Relaxed structures: Ba2OsInO6

In Ba2OsInO6, one Ba atom in 8 was replaced by Sr or La. All runs used one cell of 40 atoms, in which the atoms and the lattice relaxed.

Ba2OsInO6 (Fm-3m), spin-polarized, not the ground state, relaxed in r2SCAN+rVV10:
{"group": "Fm-3m", "cell": {"a": 8.209}, "sites": [["Ba", "8c", 0.25, 0.25, 0.25], ["In", "4a", 0, 0, 0], ["O", "24e", 0, 0, 0.2605], ["Os", "4b", 0, 0, 0.5]]}

Ba2OsInO6 (Fm-3m), spin-polarized, not the ground state, relaxed in HSE06:
{"group": "Fm-3m", "cell": {"a": 8.214}, "sites": [["Ba", "8c", 0.25, 0.25, 0.25], ["In", "4a", 0, 0, 0], ["O", "24e", 0, 0, 0.2614], ["Os", "4b", 0, 0, 0.5]]}

Sr substituting for Ba in Ba2OsInO6 (Fm-3m), 1 in 8, spin-polarized, not the ground state, relaxed in r2SCAN:
{"group": "P-43m", "cell": {"a": 8.22}, "sites": [["Ba", "1a", 0, 0, 0], ["Ba", "3c", 0, 0.5, 0.5], ["Ba", "3d", 0, 0, 0.5], ["In", "4e", 0.2503, 0.2503, 0.7497], ["O", "12i", 0.011, 0.2507, 0.2507], ["O", "12i", 0.2531, 0.2531, 0.4898], ["Os", "4e", 0.2511, 0.2511, 0.2511], ["Sr", "1b", 0.5, 0.5, 0.5]]}

Sr substituting for Ba in Ba2OsInO6 (Fm-3m), 1 in 8, spin-polarized, not the ground state, relaxed in PBEsol:
{"group": "P-43m", "cell": {"a": 8.181}, "sites": [["Ba", "1a", 0, 0, 0], ["Ba", "3c", 0, 0.5, 0.5], ["Ba", "3d", 0, 0, 0.5], ["In", "4e", 0.2503, 0.2503, 0.7497], ["O", "12i", 0.0109, 0.2506, 0.2506], ["O", "12i", 0.2529, 0.2529, 0.4898], ["Os", "4e", 0.2509, 0.2509, 0.2509], ["Sr", "1b", 0.5, 0.5, 0.5]]}

Sr substituting for Ba in Ba2OsInO6 (Fm-3m), 1 in 8, spin-polarized, not the ground state, relaxed in r2SCAN+rVV10:
{"group": "P-43m", "cell": {"a": 8.192}, "sites": [["Ba", "1a", 0, 0, 0], ["Ba", "3c", 0, 0.5, 0.5], ["Ba", "3d", 0, 0, 0.5], ["In", "4e", 0.2503, 0.2503, 0.7497], ["O", "12i", 0.0108, 0.2507, 0.2507], ["O", "12i", 0.2531, 0.2531, 0.49], ["Os", "4e", 0.2511, 0.2511, 0.2511], ["Sr", "1b", 0.5, 0.5, 0.5]]}

Sr substituting for Ba in Ba2OsInO6 (Fm-3m), 1 in 8, spin-polarized, not the ground state, relaxed in HSE06:
{"group": "P-43m", "cell": {"a": 8.198}, "sites": [["Ba", "1a", 0, 0, 0], ["Ba", "3c", 0, 0.5, 0.5], ["Ba", "3d", 0, 0, 0.5], ["In", "4e", 0.2503, 0.2503, 0.7497], ["O", "12i", 0.0116, 0.2507, 0.2507], ["O", "12i", 0.2528, 0.2528, 0.4891], ["Os", "4e", 0.251, 0.251, 0.251], ["Sr", "1b", 0.5, 0.5, 0.5]]}

La substituting for Ba in Ba2OsInO6 (Fm-3m), 1 in 8, spin-polarized, not the ground state, relaxed in r2SCAN:
40
Lattice="-0.002 -8.1874 -0.0012 -8.2471 -0.002 -0.0143 -0.0143 -0.0011 -8.2224" pbc="T T T"
Os -4.159 -8.171 -8.204
Os -8.252 -4.118 -8.216
O -1.997 -4.012 -8.199
O -2.173 -0.074 -8.211
In -0.025 -0.016 -8.218
O -6.136 -7.993 -8.107
O -6.27 -4.304 -8.122
O -8.164 -2.151 -8.066
O -4.142 -6.216 -7.988
La -6.221 -6.139 -6.196
Ba -2.076 -6.138 -6.17
O -8.142 -4.368 -6.238
Ba -6.194 -2.043 -6.166
Ba -2.112 -2.047 -6.167
O -4.167 -0.11 -6.236
O -8.139 -7.924 -6.108
O -4.175 -3.976 -6.099
O -4.346 -6.058 -4.383
O -0.091 -1.946 -4.279
O -6.127 -4.05 -4.167
O -6.266 -0.025 -4.167
Os -8.244 -8.169 -4.134
In -4.129 -8.179 -4.102
O -1.987 -8.089 -4.126
O -2.175 -4.196 -4.131
Os -4.156 -4.101 -4.135
In -0.027 -4.081 -4.104
O -8.123 -6.215 -4.025
O -4.069 -2.14 -3.981
O -4.15 -4.257 -2.157
Ba -6.205 -6.138 -2.062
Ba -6.201 -2.048 -2.088
Ba -2.069 -2.045 -2.052
O -8.243 -0.138 -2.149
O -4.153 -8.024 -1.964
Ba -2.044 -6.14 -2.042
O -8.238 -3.956 -1.981
O -0.075 -6.067 -0.12
O -4.247 -1.947 -0.14
In -4.124 -4.086 -0.018

La substituting for Ba in Ba2OsInO6 (Fm-3m), 1 in 8, spin-polarized, not the ground state, relaxed in PBEsol:
40
Lattice="-0.0112 -8.1457 -0.0063 -8.2168 -0.0112 -0.0309 -0.0309 -0.0063 -8.1746" pbc="T T T"
Os -4.17 -8.137 -8.17
Os -8.243 -4.115 -8.188
O -2.186 -0.114 -8.158
In -0.042 -0.028 -8.169
O -6.137 -7.922 -8.08
O -6.276 -4.337 -8.1
O -1.999 -3.969 -8.142
O -8.119 -2.158 -7.981
O -4.143 -6.188 -7.872
La -6.213 -6.127 -6.208
O -8.117 -4.418 -6.231
O -4.176 -0.192 -6.211
O -8.104 -7.841 -6.087
Ba -2.086 -6.112 -6.149
O -4.176 -3.885 -6.073
Ba -6.188 -2.04 -6.138
Ba -2.135 -2.043 -6.136
O -4.422 -6.032 -4.443
O -0.165 -1.939 -4.313
Os -8.231 -8.139 -4.131
In -4.131 -8.137 -4.091
O -1.989 -7.983 -4.127
O -2.183 -4.251 -4.127
Os -4.155 -4.086 -4.122
In -0.041 -4.062 -4.087
O -6.114 -3.949 -4.121
O -6.259 -0.122 -4.12
O -8.05 -6.193 -3.971
O -3.996 -2.133 -3.902
O -4.127 -4.316 -2.16
Ba -6.189 -6.113 -2.069
Ba -6.184 -2.046 -2.098
O -0.023 -0.195 -2.129
O -4.132 -7.912 -1.96
Ba -2.038 -6.116 -2.047
O -8.22 -3.894 -1.977
Ba -2.067 -2.035 -2.038
O -0.123 -6.041 -0.186
O -4.267 -1.941 -0.218
In -4.113 -4.067 -0.033

La substituting for Ba in Ba2OsInO6 (Fm-3m), 1 in 8, spin-polarized, not the ground state, relaxed in r2SCAN+rVV10:
40
Lattice="-0.0015 -8.1601 -0.0005 -8.221 -0.0014 -0.0143 -0.0143 -0.0005 -8.1945" pbc="T T T"
Os -4.145 -8.143 -8.176
Os -8.225 -4.102 -8.188
O -1.994 -4.003 -8.173
O -2.165 -0.068 -8.182
In -0.025 -0.016 -8.19
O -6.117 -7.973 -8.084
O -6.246 -4.281 -8.094
O -4.134 -6.192 -7.961
O -8.144 -2.139 -8.039
La -6.197 -6.111 -6.175
O -8.114 -4.35 -6.213
O -4.155 -0.107 -6.214
O -8.115 -7.899 -6.086
Ba -2.069 -6.115 -6.149
O -4.163 -3.966 -6.08
Ba -6.175 -2.037 -6.146
Ba -2.103 -2.041 -6.147
O -4.326 -6.04 -4.365
O -0.086 -1.941 -4.264
O -6.109 -4.044 -4.155
In -4.115 -8.152 -4.086
Os -8.218 -8.141 -4.119
O -1.98 -8.066 -4.113
O -2.166 -4.176 -4.116
Os -4.143 -4.088 -4.12
In -0.027 -4.067 -4.089
O -6.246 -0.021 -4.15
O -8.104 -6.192 -4.008
O -4.061 -2.13 -3.969
Ba -6.186 -6.116 -2.054
O -4.137 -4.24 -2.147
Ba -6.183 -2.043 -2.078
O -8.219 -0.136 -2.142
O -4.138 -7.997 -1.958
Ba -2.037 -6.116 -2.034
O -8.213 -3.942 -1.978
Ba -2.062 -2.039 -2.045
O -0.067 -6.049 -0.116
O -4.229 -1.942 -0.139
In -4.11 -4.071 -0.019

La substituting for Ba in Ba2OsInO6 (Fm-3m), 1 in 8, spin-polarized, not the ground state, relaxed in HSE06:
40
Lattice="0.0013 -8.1604 0.0042 -8.231 0.0014 -0.0273 -0.0272 0.0043 -8.2128" pbc="T T T"
Os -4.159 -8.137 -8.197
Os -8.243 -4.092 -8.213
O -2.195 -0.079 -8.202
In -0.034 -0.012 -8.204
O -6.117 -7.95 -8.118
O -6.226 -4.311 -8.073
O -8.144 -2.131 -8.07
O -4.118 -6.204 -7.964
O -4.157 -0.149 -6.254
Ba -2.067 -6.087 -6.18
La -6.239 -6.032 -6.24
O -8.088 -4.357 -6.2
Ba -2.112 -2.063 -6.182
Ba -6.201 -2.043 -6.172
O -8.123 -7.897 -6.087
O -4.177 -3.943 -6.078
O -4.387 -6.03 -4.402
O -0.14 -1.923 -4.289
O -6.102 -3.983 -4.151
Os -8.231 -8.138 -4.133
In -4.127 -8.142 -4.102
O -1.966 -8.008 -4.133
O -2.2 -4.218 -4.144
Os -4.157 -4.083 -4.136
In -0.036 -4.066 -4.094
O -6.281 -0.107 -4.116
O -8.069 -6.206 -4.016
O -4.028 -2.133 -3.969
O -4.155 -4.256 -2.183
Ba -6.206 -6.092 -2.057
Ba -6.213 -2.066 -2.085
O -0.02 -0.133 -2.148
Ba -2.02 -6.081 -2.018
O -0.027 -3.937 -2.005
Ba -2.057 -2.061 -2.04
O -4.134 -7.963 -1.944
O -4.264 -1.923 -0.167
O -0.068 -6.05 -0.097
In -4.11 -4.068 -0.028
O -2.021 -3.983 -0.008
